Relaxed structures: Pnma Sb2Se3(101) on I-42d CuInS2(110)

2 cells of Sb2Se3(101) on 3 of CuInS2(110), with [010] along [1-10]; the film is strained by −0.3% and −2.6% in the plane and +1.6% along its normal. The learned potential PET-MAD placed the film on the substrate, for up to three pairs of terminations. DFT then relaxed up to 6 Å on each side of the interface, with the rest of the substrate held and the rest of the film rigid, and the same atoms of each slab alone.

The interface (36 Cu, 36 In, 72 S, 48 Sb and 72 Se atoms), relaxed in r2SCAN+rVV10:
264
Lattice="4.4591 6.3681 0 -15.8712 6.3681 0 0 0 64" pbc="T T F"
S -5.731 3.769 7.181
S 1.046 3.769 7.181
S -8.048 10.137 7.181
S -1.075 0.843 7.305
S -10.17 7.211 7.305
S -3.393 7.211 7.305
In -12.204 5.997 7.913
In -5.427 5.997 7.913
In 1.35 5.997 7.913
Cu -0.854 2.984 7.981
Cu -9.948 9.352 7.981
Cu -3.172 9.352 7.981
Cu -4.719 3.312 9.163
Cu 2.058 3.312 9.163
S -9.212 3.916 9.25
S -2.435 3.916 9.25
Cu -7.037 9.68 9.163
S -11.529 10.284 9.25
In -15.804 6.399 9.33
In -9.027 6.399 9.33
In -2.251 6.399 9.33
S -13.542 7.344 9.47
S -6.765 7.344 9.47
S 0.012 7.344 9.47
S -5.639 4.064 11.155
S 1.138 4.064 11.155
S -7.957 10.432 11.155
In -1.183 3.179 11.265
Cu -12.465 6.367 11.265
Cu -5.688 6.367 11.265
Cu 1.089 6.367 11.265
In -10.278 9.547 11.265
In -3.501 9.547 11.265
S -1.186 0.704 11.39
S -10.28 7.072 11.39
S -3.504 7.072 11.39
S -13.684 7.072 13.101
S -6.908 7.072 13.101
S -0.131 7.072 13.101
Cu 0 0 13.214
In -4.547 3.184 13.214
In 2.229 3.184 13.214
Cu -9.095 6.368 13.214
Cu -2.318 6.368 13.214
In -6.865 9.552 13.214
S -9.008 4.072 13.327
S -2.231 4.072 13.327
S -11.325 10.441 13.327
S -1.072 0.888 15.045
S -10.167 7.256 15.045
S -3.39 7.256 15.045
Cu -7.936 3.184 15.158
Cu -1.159 3.184 15.158
In -12.483 6.368 15.158
In -5.706 6.368 15.158
In 1.071 6.368 15.158
Cu -10.253 9.552 15.158
S -5.749 3.888 15.271
S 1.028 3.888 15.271
S -8.066 10.256 15.271
S -9.137 3.888 16.988
S -2.36 3.888 16.988
S -11.455 10.256 16.988
In 0 0 17.101
Cu -4.547 3.184 17.101
Cu 2.229 3.184 17.101
In -9.095 6.368 17.101
In -2.318 6.368 17.101
Cu -6.865 9.552 17.101
S -13.555 7.256 17.214
S -6.778 7.256 17.214
S -0.001 7.256 17.214
S -5.619 4.072 18.932
S 1.157 4.072 18.932
S -7.937 10.441 18.932
In -7.936 3.184 19.045
In -1.159 3.184 19.045
Cu -12.483 6.368 19.045
Cu -5.706 6.368 19.045
Cu 1.071 6.368 19.045
In -10.253 9.552 19.045
S -1.202 0.704 19.157
S -10.296 7.072 19.157
S -3.519 7.072 19.157
S -13.684 7.072 20.875
S -6.908 7.072 20.875
S -0.131 7.072 20.875
Cu 0 0 20.988
In -4.547 3.184 20.988
In 2.229 3.184 20.988
Cu -9.095 6.368 20.988
Cu -2.318 6.368 20.988
In -6.865 9.552 20.988
S -9.008 4.072 21.101
S -2.231 4.072 21.101
S -11.325 10.441 21.101
S -1.072 0.888 22.819
S -10.167 7.256 22.819
S -3.39 7.256 22.819
Cu -7.936 3.184 22.932
Cu -1.159 3.184 22.932
In -12.483 6.368 22.932
In -5.706 6.368 22.932
In 1.071 6.368 22.932
Cu -10.253 9.552 22.932
S -5.749 3.888 23.045
S 1.028 3.888 23.045
S -8.066 10.256 23.045
S -2.341 3.898 24.748
S -11.475 10.255 24.743
S -9.137 3.882 24.759
Cu -4.529 3.206 24.879
Cu 2.213 3.173 24.888
In -9.116 6.356 24.869
In -2.319 6.377 24.891
In 4.445 6.365 24.872
Cu -6.869 9.571 24.904
S -13.571 7.25 25.011
S -6.809 7.265 24.996
S 0.004 7.274 24.981
S -5.597 4.13 26.691
S 1.217 4.103 26.739
S -7.992 10.555 26.674
In -7.873 3.22 26.818
In -1.104 3.209 26.798
Cu 1.054 6.4 26.842
In -10.254 9.572 26.789
S -1.185 0.724 26.937
S -10.408 7.099 26.875
S -3.629 7.109 26.879
Cu -5.86 6.442 26.995
Cu -12.651 6.497 27.005
In -6.682 9.079 28.129
Cu -8.94 6.08 28.18
Cu -15.411 6.377 28.285
Cu -2.306 6.274 28.541
In -4.444 2.91 28.565
S -0.148 6.903 28.683
S -9.165 3.962 28.818
S -2.253 4.019 28.788
In -13.46 9.655 28.754
S -7.041 6.871 28.92
S -11.158 10.565 28.869
S -13.501 7.221 28.997
Se -3.92 6.815 30.429
Se -6.263 3.699 30.488
Se 2.008 4.193 31.422
Se -0.206 1.093 31.672
Se -0.44 6.546 31.843
Se -2.735 3.371 31.893
Sb -13.52 7.933 32.072
Sb -11.305 11.253 32.1
Sb -4.754 5.034 32.223
Sb -2.517 8.11 32.216
Se -12.638 5.19 33.333
Se -10.352 8.371 33.382
Sb -3.192 1.359 33.715
Sb -0.954 4.55 33.695
Sb -9.776 5.6 34.175
Sb -7.544 8.772 34.191
Se -5.203 2.717 34.63
Se -2.967 5.914 34.59
Se -13.94 8.494 34.717
Se -11.785 11.652 34.681
Se -7.168 6.168 35.038
Se -4.903 9.355 35.052
Sb -11.398 9.073 35.644
Sb -13.554 5.854 35.658
Se -1.661 2.604 35.898
Se 0.558 5.772 35.898
Se -10.779 6.269 36.455
Se -8.482 9.456 36.483
Sb -3.722 3.948 36.718
Sb -1.493 7.132 36.718
Sb -7.38 6.535 37.693
Sb -5.15 9.719 37.693
Se -7.008 3.904 37.897
Se -4.778 7.088 37.897
Sb 0.117 3.668 38.247
Sb 2.346 6.852 38.247
Se -4.281 2 38.61
Se -2.052 5.184 38.61
Se -13.141 8.2 38.769
Se -10.912 11.384 38.769
Se -0.902 2.008 40.074
Se 1.327 5.192 40.074
Se -11.989 5.019 40.242
Se -9.76 8.203 40.242
Sb -14.158 6.538 40.596
Sb -11.928 9.722 40.596
Se -7.03 6.294 40.955
Se -4.8 9.478 40.955
Sb -6.66 3.665 41.16
Sb -4.431 6.849 41.16
Se -3.638 3.93 42.146
Sb -10.326 6.251 42.133
Se -1.409 7.114 42.146
Sb -8.096 9.435 42.133
Sb -0.763 4.288 42.769
Sb 1.467 7.472 42.769
Se -12.334 7.633 43.021
Se -10.104 10.817 43.021
Se -0.368 1.64 43.545
Se 1.861 4.824 43.545
Se -7.059 3.937 43.793
Se -4.83 7.121 43.793
Se -8.737 7.492 44.311
Se -6.507 10.677 44.311
Sb -4.441 4.458 44.568
Sb -2.212 7.642 44.568
Se -3.79 1.642 45.188
Se -1.561 4.826 45.188
Sb -12.979 5.685 45.204
Sb -10.749 8.869 45.204
Sb -0.765 1.903 46.179
Sb 1.464 5.087 46.179
Se -14.035 8.825 46.383
Se -11.805 12.009 46.383
Sb -9.14 5.405 46.733
Sb -6.911 8.589 46.733
Se -11.309 6.92 47.096
Se -9.079 10.105 47.096
Se -6.527 3.569 47.255
Se -4.297 6.753 47.255
Se -7.929 6.928 48.56
Se -5.7 10.112 48.56
Se -3.145 3.571 48.728
Se -0.916 6.756 48.728
Sb -5.314 5.09 49.082
Sb -3.084 8.274 49.082
Se -0.415 1.663 49.441
Se 1.814 4.847 49.441
Sb -13.687 8.585 49.646
Sb -11.458 11.769 49.646
Sb -3.711 1.619 50.619
Sb -1.482 4.803 50.619
Se -12.895 5.667 50.632
Se -10.665 8.851 50.632
Sb -10.019 6.012 51.27
Sb -7.79 9.196 51.27
Se -5.724 3.013 51.487
Se -3.495 6.197 51.487
Se -7.351 6.527 52.04
Se -5.122 9.711 52.04
Se -14.085 8.872 52.282
Se -11.855 12.056 52.282
Se -2.118 2.861 52.695
Se 0.112 6.045 52.695
Sb -13.701 6.221 53.033
Sb -11.472 9.405 53.033
Se -10.831 6.594 53.647
Se -8.602 9.778 53.647
Sb -4.065 4.222 53.704
Sb -1.835 7.406 53.704
Sb -7.694 6.772 54.638
Sb -5.464 9.956 54.638
Sb -0.172 3.864 55.153
Se -7.409 4.201 55.153
Sb 2.058 7.048 55.153
Se -5.18 7.385 55.153
Se -4.55 2.188 55.566
Se -2.32 5.372 55.566
Se -0.858 1.97 56.839
Se 1.371 5.154 56.839

The strained slab of Pnma Sb2Se3(101) alone (48 Sb and 72 Se atoms), relaxed in r2SCAN+rVV10:
120
Lattice="4.4591 6.3681 0 -15.8712 6.3681 0 0 0 40.32" pbc="T T F"
Se -6.622 3.657 6.963
Se -4.391 6.84 6.963
Se -2.973 3.476 8.258
Se -0.744 6.66 8.258
Se -0.094 1.455 8.642
Se 2.135 4.639 8.643
Sb -5.115 4.973 8.659
Sb -2.885 8.157 8.659
Sb -13.45 8.434 9.139
Sb -11.22 11.619 9.139
Sb -3.432 1.423 10.099
Sb -1.201 4.605 10.099
Se -12.536 5.422 10.151
Se -10.306 8.608 10.152
Sb -9.673 5.79 10.78
Sb -7.443 8.973 10.781
Se -5.364 2.774 11.136
Se -3.133 5.957 11.135
Se -7.049 6.326 11.557
Se -4.819 9.512 11.557
Se -13.801 8.681 11.722
Se -11.573 11.865 11.721
Se -1.757 2.623 12.309
Se 0.472 5.807 12.309
Sb -13.373 6.002 12.525
Sb -11.142 9.187 12.526
Sb -3.757 3.997 13.216
Se -10.511 6.378 13.154
Sb -1.527 7.181 13.216
Se -8.281 9.563 13.155
Sb -7.415 6.584 14.191
Sb -5.185 9.768 14.191
Se -7.043 3.953 14.395
Se -4.813 7.137 14.395
Sb 0.081 3.717 14.744
Sb 2.311 6.901 14.744
Se -4.316 2.049 15.107
Se -2.087 5.233 15.107
Se -13.176 8.249 15.266
Se -10.947 11.433 15.266
Se -0.937 2.057 16.571
Se 1.292 5.241 16.571
Se -12.024 5.068 16.74
Se -9.795 8.252 16.74
Sb -14.193 6.587 17.093
Sb -11.963 9.771 17.093
Se -7.065 6.343 17.452
Se -4.835 9.527 17.452
Sb -6.695 3.714 17.658
Sb -4.466 6.898 17.658
Se -3.673 3.979 18.644
Sb -10.361 6.3 18.631
Se -1.444 7.163 18.644
Sb -8.131 9.484 18.631
Sb -0.798 4.337 19.266
Sb 1.432 7.521 19.266
Se -12.369 7.682 19.518
Se -10.139 10.866 19.518
Se -0.403 1.689 20.043
Se 1.826 4.873 20.043
Se -7.094 3.986 20.29
Se -4.865 7.17 20.29
Se -8.772 7.542 20.809
Se -6.542 10.726 20.809
Sb -4.476 4.507 21.065
Sb -2.247 7.691 21.065
Se -3.825 1.691 21.685
Se -1.596 4.875 21.685
Sb -13.014 5.734 21.702
Sb -10.784 8.918 21.702
Sb -0.8 1.952 22.677
Sb 1.429 5.136 22.677
Se -14.07 8.874 22.881
Se -11.84 12.058 22.881
Sb -9.175 5.454 23.23
Sb -6.946 8.638 23.23
Se -11.344 6.97 23.593
Se -9.114 10.154 23.593
Se -6.562 3.618 23.752
Se -4.332 6.802 23.752
Se -7.964 6.977 25.057
Se -5.735 10.161 25.057
Se -3.18 3.62 25.226
Se -0.951 6.805 25.226
Sb -5.349 5.139 25.579
Sb -3.119 8.323 25.579
Se -0.45 1.712 25.938
Se 1.779 4.896 25.938
Sb -13.722 8.634 26.144
Sb -11.493 11.818 26.144
Sb -3.746 1.668 27.117
Sb -1.517 4.852 27.117
Se -12.93 5.716 27.13
Se -10.7 8.9 27.13
Sb -10.054 6.061 27.767
Sb -7.825 9.245 27.767
Se -5.759 3.062 27.985
Se -3.53 6.246 27.985
Se -7.386 6.576 28.537
Se -5.157 9.76 28.537
Se 1.751 2.553 28.78
Se 3.981 5.737 28.78
Se -2.153 2.91 29.192
Se 0.077 6.094 29.192
Sb -13.736 6.27 29.53
Sb -11.507 9.454 29.53
Se -10.866 6.643 30.144
Se -8.637 9.827 30.144
Sb -4.1 4.271 30.201
Sb -1.87 7.455 30.201
Sb -7.729 6.821 31.135
Sb -5.499 10.005 31.135
Sb -0.207 3.913 31.65
Se -7.444 4.25 31.65
Sb 2.023 7.097 31.65
Se -5.215 7.434 31.65
Se -4.585 2.237 32.063
Se -2.355 5.421 32.063
Se -0.893 2.019 33.336
Se 1.336 5.203 33.336
